Relaxed structures from a DFT study of P at the Σ17 (410)[001] symmetric tilt grain boundary in fcc Cu

They can include metastable forms and reference structures, such as a clean host or a free molecule. Learned potentials proposed many of the starting structures, and made any amorphous part.

A periodic cell (Cu161P), relaxed in r2SCAN with the first 27 atoms held:
162
Lattice="5.3635 -7.3714 0 5.3635 7.3714 0 0 0 23.923" pbc="T T T"
Cu 3.576 -4.219 0
Cu 7.151 -4.219 0
Cu 1.788 -2.368 0
Cu 5.363 -2.368 0
Cu 8.939 -2.368 0
Cu 3.576 -0.563 0
Cu 7.151 -0.563 0
Cu 5.363 3.152 0
Cu 5.363 6.808 0
Cu 5.363 -5.794 1.153
Cu 3.576 1.577 1.153
Cu 7.151 1.577 1.153
Cu 1.788 -0.205 1.53
Cu 5.363 -0.205 1.53
Cu 8.939 -0.205 1.53
Cu 3.576 -2.046 1.851
Cu 7.151 -2.046 1.851
Cu 5.363 5.325 1.851
Cu 3.576 -2.046 22.072
Cu 7.151 -2.046 22.072
Cu 5.363 5.325 22.072
Cu 1.788 -0.205 22.393
Cu 5.363 -0.205 22.393
Cu 8.939 -0.205 22.393
Cu 5.363 -5.794 22.77
Cu 3.576 1.577 22.77
Cu 7.151 1.577 22.77
Cu 5.363 -3.66 2.197
Cu 3.577 3.712 2.195
Cu 7.149 3.711 2.199
Cu 1.789 2.01 2.733
Cu 5.364 2.009 2.734
Cu 8.939 2.01 2.734
Cu 5.363 -7.175 3.204
Cu 3.577 0.196 3.206
Cu 7.154 0.196 3.207
Cu 1.789 -1.548 3.617
Cu 5.366 -1.546 3.615
Cu 8.942 -1.546 3.614
Cu 3.575 -3.245 4.027
Cu 7.155 -3.245 4.027
Cu 5.368 4.126 4.028
Cu 5.366 -4.961 4.435
Cu 3.578 2.41 4.436
Cu 7.155 2.408 4.442
Cu 1.79 0.659 4.889
Cu 5.368 0.657 4.895
Cu 8.945 0.659 4.895
Cu 3.581 -1.09 5.356
Cu 7.157 -1.089 5.355
Cu 5.369 6.283 5.354
Cu 5.367 -2.818 5.777
Cu 3.585 4.554 5.777
Cu 7.158 4.556 5.791
Cu 3.584 -4.539 6.185
Cu 7.159 -4.54 6.182
Cu 5.368 2.831 6.183
Cu 5.374 -6.259 6.61
Cu 3.579 1.112 6.608
Cu 7.156 1.102 6.615
Cu 1.797 -0.631 7.062
Cu 5.368 -0.646 7.073
Cu 8.951 -0.642 7.072
Cu 3.601 -2.399 7.535
Cu 7.161 -2.403 7.504
Cu 5.356 4.976 7.532
Cu 5.378 -4.104 7.947
Cu 7.157 3.25 7.934
Cu 3.581 3.268 7.945
Cu 5.361 1.561 8.349
Cu 8.956 1.562 8.349
Cu 1.798 1.587 8.36
Cu 3.578 -0.188 8.753
Cu 7.161 -0.168 8.753
Cu 5.382 7.188 8.753
Cu 1.797 -2.003 9.183
Cu 5.379 -2 9.276
Cu 8.949 -1.997 9.275
Cu 3.585 -3.707 9.771
Cu 7.164 -3.665 9.841
Cu 5.372 3.667 9.774
Cu 5.377 -5.312 10.125
Cu 3.583 2.056 10.123
Cu 7.16 2.064 10.114
Cu 1.8 0.229 10.416
Cu 5.346 0.205 10.428
Cu 8.979 0.208 10.431
P 7.165 -1.505 10.722
Cu 3.508 -1.58 10.818
Cu 5.455 5.795 10.819
Cu 7.16 0.53 11.943
Cu 5.39 -6.811 11.97
Cu 5.282 -3.23 12.039
Cu 3.574 0.557 11.968
Cu 1.8 2.348 11.996
Cu 5.39 2.328 11.962
Cu 8.93 2.328 11.961
Cu 3.682 4.151 12.021
Cu 7.16 4.191 12.029
Cu 7.164 -1.649 12.97
Cu 3.577 -1.579 13.126
Cu 5.381 5.795 13.127
Cu 1.799 0.196 13.514
Cu 5.367 0.192 13.493
Cu 8.953 0.193 13.491
Cu 5.369 -5.331 13.822
Cu 3.589 2.038 13.821
Cu 7.157 2.01 13.808
Cu 3.575 -3.721 14.154
Cu 7.162 -3.722 14.177
Cu 5.378 3.652 14.151
Cu 1.795 -2.013 14.712
Cu 5.395 -2.027 14.666
Cu 8.927 -2.025 14.668
Cu 7.16 -0.239 15.122
Cu 3.59 -0.203 15.173
Cu 5.365 7.172 15.172
Cu 1.797 1.542 15.586
Cu 5.376 1.536 15.575
Cu 8.94 1.538 15.574
Cu 5.367 -4.132 15.995
Cu 3.588 3.24 15.993
Cu 7.157 3.239 15.977
Cu 3.592 -2.411 16.394
Cu 7.159 -2.418 16.406
Cu 5.36 4.96 16.393
Cu 5.378 -0.667 16.847
Cu 8.937 -0.665 16.847
Cu 1.793 -0.658 16.858
Cu 5.364 -6.284 17.316
Cu 3.586 1.086 17.316
Cu 7.155 1.078 17.299
Cu 3.574 -4.554 17.737
Cu 7.157 -4.555 17.742
Cu 5.374 2.817 17.738
Cu 5.367 -2.833 18.148
Cu 3.58 4.538 18.149
Cu 7.155 4.54 18.139
Cu 3.582 -1.104 18.568
Cu 7.154 -1.107 18.573
Cu 5.365 6.267 18.567
Cu 1.791 0.645 19.026
Cu 5.369 0.642 19.024
Cu 8.939 0.642 19.024
Cu 5.362 -4.974 19.485
Cu 3.581 2.398 19.486
Cu 7.153 2.395 19.481
Cu 3.576 -3.255 19.898
Cu 7.151 -3.257 19.902
Cu 5.366 4.117 19.898
Cu 1.79 -1.552 20.305
Cu 5.364 -1.555 20.31
Cu 8.941 -1.556 20.31
Cu 5.364 -7.182 20.717
Cu 3.577 0.189 20.718
Cu 7.152 0.188 20.718
Cu 1.788 2.003 21.187
Cu 5.366 2.003 21.187
Cu 8.939 2.003 21.186
Cu 5.363 -3.663 21.727
Cu 3.576 3.709 21.727
Cu 7.153 3.709 21.72

A periodic cell (Cu161P), relaxed in r2SCAN with the first 27 atoms held:
162
Lattice="5.3635 -7.3714 0 5.3635 7.3714 0 0 0 23.923" pbc="T T T"
Cu 3.576 -4.219 0
Cu 7.151 -4.219 0
Cu 1.788 -2.368 0
Cu 5.363 -2.368 0
Cu 8.939 -2.368 0
Cu 3.576 -0.563 0
Cu 7.151 -0.563 0
Cu 5.363 3.152 0
Cu 5.363 6.808 0
Cu 5.363 -5.794 1.153
Cu 3.576 1.577 1.153
Cu 7.151 1.577 1.153
Cu 1.788 -0.205 1.53
Cu 5.363 -0.205 1.53
Cu 8.939 -0.205 1.53
Cu 3.576 -2.046 1.851
Cu 7.151 -2.046 1.851
Cu 5.363 5.325 1.851
Cu 3.576 -2.046 22.072
Cu 7.151 -2.046 22.072
Cu 5.363 5.325 22.072
Cu 1.788 -0.205 22.393
Cu 5.363 -0.205 22.393
Cu 8.939 -0.205 22.393
Cu 5.363 -5.794 22.77
Cu 3.576 1.577 22.77
Cu 7.151 1.577 22.77
Cu 5.362 -3.662 2.196
Cu 3.577 3.709 2.193
Cu 7.151 3.709 2.194
Cu 1.788 2.006 2.732
Cu 5.364 2.005 2.736
Cu 8.94 2.005 2.734
Cu 5.365 -7.181 3.204
Cu 3.578 0.192 3.203
Cu 7.151 0.192 3.204
Cu 1.793 -1.552 3.612
Cu 5.364 -1.553 3.614
Cu 8.94 -1.551 3.613
Cu 3.577 -3.253 4.024
Cu 7.153 -3.253 4.023
Cu 5.365 4.12 4.022
Cu 5.368 -4.968 4.434
Cu 3.576 2.402 4.435
Cu 7.155 2.403 4.437
Cu 1.793 0.651 4.889
Cu 5.366 0.65 4.896
Cu 8.941 0.651 4.891
Cu 3.587 -1.098 5.352
Cu 7.149 -1.098 5.352
Cu 5.369 6.272 5.351
Cu 5.371 -2.83 5.781
Cu 3.579 4.545 5.774
Cu 7.159 4.545 5.774
Cu 3.585 -4.551 6.184
Cu 7.157 -4.55 6.185
Cu 5.369 2.823 6.178
Cu 5.37 -6.272 6.602
Cu 3.582 1.097 6.608
Cu 7.158 1.096 6.609
Cu 1.801 -0.653 7.054
Cu 8.942 -0.653 7.055
Cu 5.372 -0.646 7.081
Cu 3.589 -2.407 7.517
Cu 7.156 -2.408 7.519
Cu 5.373 4.96 7.517
Cu 3.584 3.251 7.931
Cu 7.164 3.251 7.929
Cu 5.37 -4.136 7.952
Cu 5.375 1.559 8.344
Cu 1.796 1.544 8.355
Cu 8.947 1.541 8.356
Cu 5.374 7.162 8.721
Cu 3.565 -0.19 8.763
Cu 7.182 -0.195 8.765
Cu 1.803 -2.003 9.212
Cu 5.373 -2.012 9.22
Cu 8.95 -2.006 9.218
Cu 3.588 -3.715 9.758
Cu 7.157 -3.715 9.757
Cu 5.379 3.677 9.769
Cu 5.374 -5.354 10.137
Cu 3.59 2.048 10.105
Cu 7.16 2.043 10.104
Cu 5.375 0.196 10.394
Cu 1.789 0.205 10.475
Cu 8.965 0.201 10.474
Cu 3.585 -1.58 10.806
Cu 7.164 -1.582 10.806
Cu 5.38 5.814 10.808
P 5.377 -6.795 11.954
Cu 5.375 -3.099 11.977
Cu 3.637 0.563 11.958
Cu 7.115 0.561 11.957
Cu 1.817 2.393 11.959
Cu 5.375 2.38 11.959
Cu 8.932 2.388 11.959
Cu 3.586 4.208 11.959
Cu 7.167 4.205 11.964
Cu 3.577 -1.578 13.114
Cu 7.173 -1.582 13.115
Cu 5.377 5.81 13.109
Cu 1.783 0.207 13.444
Cu 8.967 0.204 13.443
Cu 5.375 0.198 13.521
Cu 5.372 -5.354 13.778
Cu 3.588 2.046 13.814
Cu 7.16 2.042 13.813
Cu 3.586 -3.714 14.16
Cu 7.155 -3.716 14.165
Cu 5.375 3.674 14.151
Cu 1.799 -2.004 14.708
Cu 5.372 -2.009 14.696
Cu 8.951 -2.006 14.706
Cu 3.563 -0.19 15.155
Cu 7.183 -0.194 15.155
Cu 5.374 7.164 15.2
Cu 1.794 1.542 15.566
Cu 8.949 1.54 15.565
Cu 5.373 1.559 15.575
Cu 5.369 -4.136 15.966
Cu 3.584 3.249 15.989
Cu 7.161 3.248 15.988
Cu 3.588 -2.407 16.401
Cu 7.155 -2.406 16.4
Cu 5.374 4.961 16.406
Cu 5.369 -0.644 16.839
Cu 1.801 -0.651 16.867
Cu 8.943 -0.652 16.868
Cu 5.369 -6.273 17.319
Cu 3.582 1.096 17.31
Cu 7.157 1.094 17.31
Cu 3.583 -4.551 17.736
Cu 7.156 -4.549 17.736
Cu 5.371 2.824 17.741
Cu 5.368 -2.829 18.138
Cu 3.58 4.547 18.148
Cu 7.159 4.545 18.146
Cu 3.587 -1.098 18.568
Cu 7.149 -1.097 18.568
Cu 5.369 6.273 18.573
Cu 8.941 0.649 19.031
Cu 1.793 0.65 19.03
Cu 5.368 0.65 19.024
Cu 5.365 -4.968 19.487
Cu 3.579 2.402 19.484
Cu 7.155 2.402 19.485
Cu 3.577 -3.251 19.898
Cu 7.154 -3.251 19.898
Cu 5.366 4.121 19.9
Cu 1.792 -1.55 20.309
Cu 5.366 -1.552 20.306
Cu 8.937 -1.551 20.309
Cu 5.364 -7.181 20.719
Cu 3.579 0.192 20.717
Cu 7.151 0.192 20.719
Cu 1.789 2.005 21.187
Cu 5.365 2.006 21.187
Cu 8.94 2.006 21.189
Cu 5.365 -3.66 21.724
Cu 3.576 3.71 21.727
Cu 7.151 3.71 21.729

A periodic cell (Cu162P), relaxed in r2SCAN with the first 27 atoms held:
163
Lattice="5.3635 -7.3714 0 5.3635 7.3714 0 0 0 23.923" pbc="T T T"
Cu 3.576 -4.219 0
Cu 7.151 -4.219 0
Cu 1.788 -2.368 0
Cu 5.363 -2.368 0
Cu 8.939 -2.368 0
Cu 3.576 -0.563 0
Cu 7.151 -0.563 0
Cu 5.363 3.152 0
Cu 5.363 6.808 0
Cu 5.363 -5.794 1.153
Cu 3.576 1.577 1.153
Cu 7.151 1.577 1.153
Cu 1.788 -0.205 1.53
Cu 5.363 -0.205 1.53
Cu 8.939 -0.205 1.53
Cu 3.576 -2.046 1.851
Cu 7.151 -2.046 1.851
Cu 5.363 5.325 1.851
Cu 3.576 -2.046 22.072
Cu 7.151 -2.046 22.072
Cu 5.363 5.325 22.072
Cu 1.788 -0.205 22.393
Cu 5.363 -0.205 22.393
Cu 8.939 -0.205 22.393
Cu 5.363 -5.794 22.77
Cu 3.576 1.577 22.77
Cu 7.151 1.577 22.77
Cu 5.366 -3.657 2.184
Cu 3.574 3.714 2.191
Cu 7.149 3.716 2.183
Cu 1.79 2.015 2.728
Cu 5.364 2.017 2.722
Cu 8.939 2.021 2.715
Cu 5.368 -7.168 3.198
Cu 3.578 0.201 3.2
Cu 7.149 0.2 3.191
Cu 1.792 -1.539 3.606
Cu 5.361 -1.543 3.602
Cu 8.946 -1.54 3.606
Cu 3.572 -3.239 4.011
Cu 7.157 -3.233 4.009
Cu 5.368 4.134 4.016
Cu 5.361 -4.95 4.415
Cu 3.589 2.416 4.427
Cu 7.152 2.421 4.415
Cu 1.797 0.667 4.887
Cu 5.372 0.666 4.877
Cu 8.936 0.677 4.859
Cu 3.578 -1.08 5.345
Cu 7.152 -1.078 5.326
Cu 5.379 6.299 5.338
Cu 5.352 -2.809 5.751
Cu 3.596 4.571 5.767
Cu 7.159 4.57 5.765
Cu 7.162 -4.523 6.124
Cu 3.569 -4.521 6.164
Cu 5.385 2.844 6.169
Cu 5.355 -6.242 6.577
Cu 3.604 1.104 6.6
Cu 7.157 1.132 6.588
Cu 8.942 -0.596 7.005
Cu 1.8 -0.62 7.076
Cu 5.378 -0.633 7.053
Cu 3.578 -2.377 7.512
Cu 7.134 -2.408 7.453
Cu 5.403 5.003 7.503
Cu 5.357 -4.093 7.907
Cu 3.608 3.255 7.894
Cu 7.159 3.308 7.952
Cu 1.793 1.624 8.23
Cu 5.399 1.572 8.343
Cu 8.927 1.623 8.334
Cu 7.174 -0.17 8.724
Cu 5.327 7.211 8.739
Cu 3.608 -0.171 8.776
Cu 8.9 -1.98 9.035
Cu 5.469 -2.007 9.219
Cu 1.769 -1.897 9.288
Cu 5.38 3.703 9.731
Cu 7.194 -3.722 9.758
Cu 3.532 -3.625 9.811
Cu 5.317 -5.243 10.114
Cu 3.636 2.085 10.099
Cu 7.139 2.086 10.149
Cu 1.747 0.489 10.252
Cu 5.436 0.201 10.434
Cu 8.92 0.317 10.39
P 3.877 -1.575 10.78
Cu 7.379 -1.579 10.826
Cu 4.964 5.746 10.831
Cu 1.797 -1.351 11.7
Cu 5.406 -6.878 11.939
Cu 5.497 -3.189 11.885
Cu 3.534 0.488 11.917
Cu 7.179 0.575 11.996
Cu 1.79 2.325 11.984
Cu 5.281 2.273 11.981
Cu 9.026 2.296 12.022
Cu 3.51 4.126 12.205
Cu 7.111 3.793 12.392
Cu 3.746 -1.7 13.071
Cu 7.12 -1.592 13.138
Cu 5.307 5.707 13.167
Cu 8.963 0.137 13.517
Cu 5.364 0.18 13.52
Cu 1.792 0.189 13.585
Cu 5.381 -5.406 13.848
Cu 3.555 1.957 13.838
Cu 7.168 1.913 13.94
Cu 3.611 -3.794 14.24
Cu 7.135 -3.756 14.181
Cu 5.34 3.568 14.226
Cu 1.833 -2.077 14.653
Cu 8.91 -2.065 14.744
Cu 5.387 -2.053 14.771
Cu 3.593 -0.272 15.18
Cu 7.155 -0.259 15.214
Cu 5.365 7.112 15.208
Cu 1.791 1.504 15.629
Cu 5.353 1.486 15.629
Cu 8.963 1.479 15.628
Cu 5.376 -4.178 16.031
Cu 3.569 3.195 16.017
Cu 7.157 3.206 16.032
Cu 3.578 -2.452 16.433
Cu 5.378 4.921 16.407
Cu 7.154 -2.459 16.452
Cu 1.798 -0.708 16.861
Cu 5.363 -0.695 16.902
Cu 8.944 -0.703 16.893
Cu 3.573 1.047 17.341
Cu 7.156 1.057 17.343
Cu 5.373 -6.324 17.351
Cu 3.581 -4.586 17.767
Cu 7.157 -4.587 17.779
Cu 5.362 2.79 17.764
Cu 5.362 -2.861 18.175
Cu 3.587 4.509 18.168
Cu 7.153 4.512 18.169
Cu 3.572 -1.132 18.594
Cu 7.155 -1.128 18.595
Cu 5.372 6.238 18.587
Cu 1.79 0.617 19.045
Cu 5.364 0.625 19.049
Cu 8.943 0.623 19.047
Cu 5.365 -4.992 19.508
Cu 3.578 2.378 19.506
Cu 7.151 2.379 19.503
Cu 3.573 -3.272 19.917
Cu 7.153 -3.268 19.914
Cu 5.367 4.099 19.916
Cu 1.787 -1.57 20.322
Cu 5.363 -1.568 20.322
Cu 8.944 -1.568 20.318
Cu 5.364 -7.195 20.728
Cu 3.575 0.177 20.729
Cu 7.152 0.178 20.729
Cu 1.789 1.997 21.196
Cu 5.364 1.997 21.199
Cu 8.938 1.997 21.198
Cu 5.364 -3.665 21.738
Cu 3.577 3.706 21.733
Cu 7.151 3.706 21.739

A periodic cell (Cu162P), relaxed in r2SCAN with the first 27 atoms held:
163
Lattice="5.3635 -7.3714 0 5.3635 7.3714 0 0 0 23.923" pbc="T T T"
Cu 3.576 -4.219 0
Cu 7.151 -4.219 0
Cu 1.788 -2.368 0
Cu 5.363 -2.368 0
Cu 8.939 -2.368 0
Cu 3.576 -0.563 0
Cu 7.151 -0.563 0
Cu 5.363 3.152 0
Cu 5.363 6.808 0
Cu 5.363 -5.794 1.153
Cu 3.576 1.577 1.153
Cu 7.151 1.577 1.153
Cu 1.788 -0.205 1.53
Cu 5.363 -0.205 1.53
Cu 8.939 -0.205 1.53
Cu 3.576 -2.046 1.851
Cu 7.151 -2.046 1.851
Cu 5.363 5.325 1.851
Cu 3.576 -2.046 22.072
Cu 7.151 -2.046 22.072
Cu 5.363 5.325 22.072
Cu 1.788 -0.205 22.393
Cu 5.363 -0.205 22.393
Cu 8.939 -0.205 22.393
Cu 5.363 -5.794 22.77
Cu 3.576 1.577 22.77
Cu 7.151 1.577 22.77
Cu 5.363 -3.661 2.185
Cu 3.576 3.71 2.185
Cu 7.152 3.712 2.182
Cu 1.787 2.003 2.728
Cu 5.365 2.009 2.72
Cu 8.939 2.008 2.721
Cu 5.366 -7.183 3.197
Cu 3.575 0.188 3.196
Cu 7.152 0.189 3.192
Cu 1.79 -1.553 3.605
Cu 5.361 -1.555 3.6
Cu 8.945 -1.554 3.601
Cu 3.572 -3.254 4.011
Cu 7.152 -3.251 4.007
Cu 5.371 4.117 4.011
Cu 5.36 -4.971 4.413
Cu 3.582 2.4 4.412
Cu 7.153 2.403 4.416
Cu 1.792 0.644 4.882
Cu 5.368 0.649 4.867
Cu 8.939 0.648 4.87
Cu 3.576 -1.103 5.339
Cu 7.156 -1.106 5.324
Cu 5.37 6.267 5.342
Cu 5.358 -2.832 5.752
Cu 3.591 4.539 5.752
Cu 7.155 4.546 5.767
Cu 7.158 -4.55 6.133
Cu 3.572 -4.552 6.16
Cu 5.375 2.821 6.161
Cu 5.359 -6.282 6.572
Cu 3.592 1.092 6.573
Cu 7.156 1.095 6.579
Cu 5.384 -0.657 7.021
Cu 8.932 -0.662 7.028
Cu 1.795 -0.655 7.063
Cu 3.583 -2.41 7.509
Cu 7.161 -2.429 7.471
Cu 5.371 4.961 7.519
Cu 5.366 -4.137 7.892
Cu 3.587 3.236 7.896
Cu 7.159 3.249 7.923
Cu 5.383 1.538 8.315
Cu 8.935 1.535 8.313
Cu 1.793 1.571 8.262
Cu 3.623 -0.203 8.713
Cu 7.16 -0.201 8.729
Cu 5.333 7.165 8.71
Cu 5.415 -2.017 9.15
Cu 1.806 -2.008 9.223
Cu 8.898 -2.028 9.176
Cu 3.599 -3.743 9.71
Cu 7.15 -3.734 9.749
Cu 5.362 3.627 9.72
Cu 5.36 -5.345 10.072
Cu 3.589 2.035 10.075
Cu 7.165 2.037 10.1
Cu 1.796 0.303 10.26
Cu 5.385 0.214 10.412
Cu 8.936 0.199 10.416
Cu 3.752 -1.637 10.778
Cu 7.14 -1.586 10.807
Cu 5.237 5.746 10.762
P 1.804 -1.216 11.924
Cu 5.417 -6.836 11.953
Cu 3.543 0.536 11.952
Cu 7.162 0.57 11.962
Cu 5.293 2.304 11.963
Cu 9.029 2.302 11.96
Cu 1.798 2.366 11.957
Cu 7.162 3.902 12.01
Cu 3.523 4.181 11.96
Cu 5.436 -3.192 12.066
Cu 7.175 -1.578 13.124
Cu 3.689 -1.624 13.165
Cu 5.263 5.738 13.151
Cu 5.376 0.197 13.503
Cu 8.95 0.198 13.503
Cu 1.796 0.276 13.641
Cu 5.371 -5.351 13.844
Cu 3.586 2.018 13.846
Cu 7.162 2.019 13.833
Cu 3.597 -3.752 14.202
Cu 7.162 -3.736 14.171
Cu 5.362 3.618 14.203
Cu 1.794 -2.016 14.73
Cu 5.41 -2.029 14.74
Cu 8.919 -2.029 14.748
Cu 3.615 -0.207 15.214
Cu 7.163 -0.204 15.19
Cu 5.341 7.161 15.212
Cu 5.382 1.529 15.609
Cu 8.94 1.529 15.608
Cu 1.794 1.559 15.649
Cu 5.367 -4.141 16.022
Cu 3.587 3.23 16.023
Cu 7.162 3.238 16.006
Cu 3.589 -2.416 16.411
Cu 7.159 -2.429 16.438
Cu 5.369 4.954 16.417
Cu 1.795 -0.657 16.871
Cu 5.383 -0.666 16.891
Cu 8.933 -0.665 16.895
Cu 5.359 -6.285 17.349
Cu 3.592 1.087 17.349
Cu 7.158 1.089 17.342
Cu 3.576 -4.555 17.761
Cu 7.156 -4.553 17.78
Cu 5.377 2.817 17.764
Cu 5.361 -2.836 18.166
Cu 3.587 4.535 18.169
Cu 7.157 4.541 18.159
Cu 3.578 -1.106 18.583
Cu 7.156 -1.108 18.595
Cu 5.369 6.265 18.584
Cu 1.79 0.643 19.042
Cu 5.371 0.644 19.051
Cu 8.94 0.645 19.052
Cu 5.361 -4.972 19.509
Cu 3.582 2.399 19.508
Cu 7.154 2.401 19.506
Cu 3.574 -3.255 19.913
Cu 7.153 -3.253 19.914
Cu 5.368 4.117 19.913
Cu 1.788 -1.555 20.318
Cu 5.363 -1.556 20.319
Cu 8.944 -1.556 20.32
Cu 5.366 -7.184 20.727
Cu 3.576 0.187 20.725
Cu 7.153 0.187 20.731
Cu 1.789 2.006 21.196
Cu 5.364 2.007 21.2
Cu 8.939 2.009 21.203
Cu 5.365 -3.661 21.736
Cu 3.576 3.711 21.737
Cu 7.15 3.712 21.74

A periodic cell (Cu162P), relaxed in r2SCAN with the first 27 atoms held:
163
Lattice="5.3635 -7.3714 0 5.3635 7.3714 0 0 0 23.923" pbc="T T T"
Cu 3.576 -4.219 0
Cu 7.151 -4.219 0
Cu 1.788 -2.368 0
Cu 5.363 -2.368 0
Cu 8.939 -2.368 0
Cu 3.576 -0.563 0
Cu 7.151 -0.563 0
Cu 5.363 3.152 0
Cu 5.363 6.808 0
Cu 5.363 -5.794 1.153
Cu 3.576 1.577 1.153
Cu 7.151 1.577 1.153
Cu 1.788 -0.205 1.53
Cu 5.363 -0.205 1.53
Cu 8.939 -0.205 1.53
Cu 3.576 -2.046 1.851
Cu 7.151 -2.046 1.851
Cu 5.363 5.325 1.851
Cu 3.576 -2.046 22.072
Cu 7.151 -2.046 22.072
Cu 5.363 5.325 22.072
Cu 1.788 -0.205 22.393
Cu 5.363 -0.205 22.393
Cu 8.939 -0.205 22.393
Cu 5.363 -5.794 22.77
Cu 3.576 1.577 22.77
Cu 7.151 1.577 22.77
Cu 5.365 -3.663 2.184
Cu 3.573 3.707 2.176
Cu 7.155 3.707 2.177
Cu 1.784 2.002 2.719
Cu 5.363 2.006 2.712
Cu 8.944 2.003 2.72
Cu 5.365 -7.185 3.19
Cu 3.572 0.181 3.182
Cu 7.158 0.182 3.182
Cu 1.785 -1.565 3.59
Cu 5.369 -1.566 3.595
Cu 8.945 -1.565 3.589
Cu 3.577 -3.268 4.007
Cu 7.156 -3.268 4.006
Cu 5.365 4.1 3.997
Cu 5.367 -4.982 4.424
Cu 3.576 2.381 4.403
Cu 7.157 2.382 4.403
Cu 5.368 0.632 4.839
Cu 1.788 0.633 4.866
Cu 8.946 0.634 4.867
Cu 3.572 -1.119 5.3
Cu 7.168 -1.118 5.303
Cu 5.367 6.254 5.317
Cu 5.37 -2.844 5.745
Cu 3.599 4.514 5.73
Cu 7.139 4.514 5.73
Cu 5.37 2.775 6.136
Cu 3.567 -4.579 6.154
Cu 7.174 -4.58 6.154
Cu 5.372 -6.311 6.582
Cu 3.59 1.054 6.562
Cu 7.149 1.055 6.563
Cu 1.794 -0.689 7.015
Cu 5.369 -0.659 6.977
Cu 8.952 -0.691 7.019
Cu 3.546 -2.428 7.434
Cu 7.198 -2.427 7.437
Cu 5.374 4.929 7.476
Cu 5.373 -4.165 7.841
Cu 3.63 3.201 7.883
Cu 7.113 3.198 7.884
Cu 1.83 1.47 8.284
Cu 5.37 1.485 8.323
Cu 8.916 1.466 8.284
Cu 3.579 -0.242 8.734
Cu 7.166 -0.245 8.733
Cu 5.376 7.097 8.714
Cu 5.371 -1.933 9.027
Cu 1.787 -2.039 9.191
Cu 8.965 -2.038 9.197
Cu 3.484 -3.788 9.571
Cu 7.265 -3.786 9.58
Cu 5.375 3.626 9.761
Cu 5.374 -5.518 9.952
Cu 3.606 1.982 10.091
Cu 7.143 1.977 10.088
Cu 1.81 0.133 10.422
Cu 8.941 0.131 10.422
Cu 5.375 0.18 10.435
P 5.37 -3.398 10.733
Cu 3.619 -1.683 10.827
Cu 7.124 -1.681 10.828
Cu 5.382 5.766 10.821
Cu 5.373 -6.801 11.961
Cu 3.606 -4.951 11.957
Cu 3.556 0.522 11.958
Cu 7.195 0.523 11.958
Cu 5.375 2.299 11.96
Cu 1.777 2.423 11.958
Cu 3.684 4.2 12.049
Cu 7.064 4.199 12.081
Cu 5.374 -3.113 12.838
Cu 5.367 5.825 13.145
Cu 3.494 -1.556 13.19
Cu 7.257 -1.56 13.189
Cu 1.779 0.24 13.524
Cu 5.374 0.167 13.484
Cu 8.966 0.241 13.526
Cu 3.589 2.029 13.806
Cu 7.156 2.029 13.808
Cu 5.373 -5.371 13.907
Cu 5.37 3.658 14.167
Cu 3.512 -3.709 14.29
Cu 7.233 -3.711 14.291
Cu 1.75 -1.985 14.769
Cu 8.993 -1.984 14.775
Cu 5.373 -1.908 14.864
Cu 3.572 -0.169 15.215
Cu 7.171 -0.169 15.215
Cu 5.372 7.186 15.223
Cu 1.808 1.549 15.628
Cu 5.371 1.536 15.58
Cu 8.936 1.551 15.631
Cu 5.372 -4.1 16.024
Cu 3.615 3.239 16.023
Cu 7.126 3.242 16.025
Cu 3.554 -2.384 16.463
Cu 7.188 -2.384 16.465
Cu 5.371 4.966 16.465
Cu 1.787 -0.638 16.908
Cu 5.369 -0.618 16.937
Cu 8.953 -0.635 16.911
Cu 5.37 -6.254 17.349
Cu 3.584 1.105 17.358
Cu 7.152 1.106 17.358
Cu 3.576 -4.537 17.764
Cu 7.162 -4.537 17.765
Cu 5.369 2.812 17.776
Cu 5.366 -2.816 18.169
Cu 3.589 4.546 18.182
Cu 7.148 4.546 18.183
Cu 3.571 -1.087 18.611
Cu 7.163 -1.088 18.611
Cu 5.369 6.288 18.606
Cu 1.789 0.666 19.06
Cu 5.366 0.662 19.076
Cu 8.943 0.665 19.059
Cu 5.365 -4.957 19.511
Cu 3.575 2.409 19.516
Cu 7.157 2.409 19.517
Cu 3.576 -3.248 19.915
Cu 7.153 -3.248 19.914
Cu 5.367 4.122 19.918
Cu 1.786 -1.548 20.329
Cu 5.365 -1.549 20.323
Cu 8.944 -1.548 20.328
Cu 5.364 -7.172 20.735
Cu 3.575 0.197 20.738
Cu 7.155 0.197 20.738
Cu 1.787 2.017 21.208
Cu 5.365 2.017 21.209
Cu 8.941 2.016 21.208
Cu 5.364 -3.657 21.742
Cu 3.576 3.714 21.742
Cu 7.153 3.714 21.743
